Relaxed structures: WSi2N4 on WSTe

In the stack, the two sheets are strained by up to about 3% to share a cell.

The stack (N16S3Si8Te3W7), relaxed in r2SCAN+rVV10:
37
Lattice="5.7962 0 0 -2.8981 5.0197 0 0 0 27.9375" pbc="T T F"
S 1.932 0 6.999
S -0.966 1.673 6.999
S 1.932 3.346 6.999
W 0 0 8.476
W 2.898 1.673 8.476
W 0 3.347 8.475
Te -0.965 1.675 10.372
Te 1.931 3.347 10.373
Te -0.966 5.018 10.373
N 1.759 1.008 13.97
N 4.657 1.005 13.971
N 0.31 3.516 13.968
N 3.209 3.517 13.969
Si 0.31 1.843 14.462
Si 3.208 1.843 14.462
Si -1.139 4.353 14.461
Si 1.759 4.353 14.462
N 0.31 1.843 16.196
N 3.208 1.843 16.196
N -1.139 4.353 16.196
N 1.759 4.353 16.196
W 0.31 0.17 17.452
W 3.208 0.17 17.452
W -1.139 2.68 17.452
W 1.759 2.68 17.452
N 0.31 1.843 18.709
N 3.208 1.843 18.709
N -1.139 4.353 18.709
N 1.759 4.353 18.709
Si 0.31 1.843 20.446
Si 3.208 1.843 20.446
Si -1.139 4.353 20.446
Si 1.759 4.353 20.446
N 1.759 1.007 20.935
N 4.657 1.007 20.935
N 0.31 3.516 20.935
N 3.208 3.516 20.935
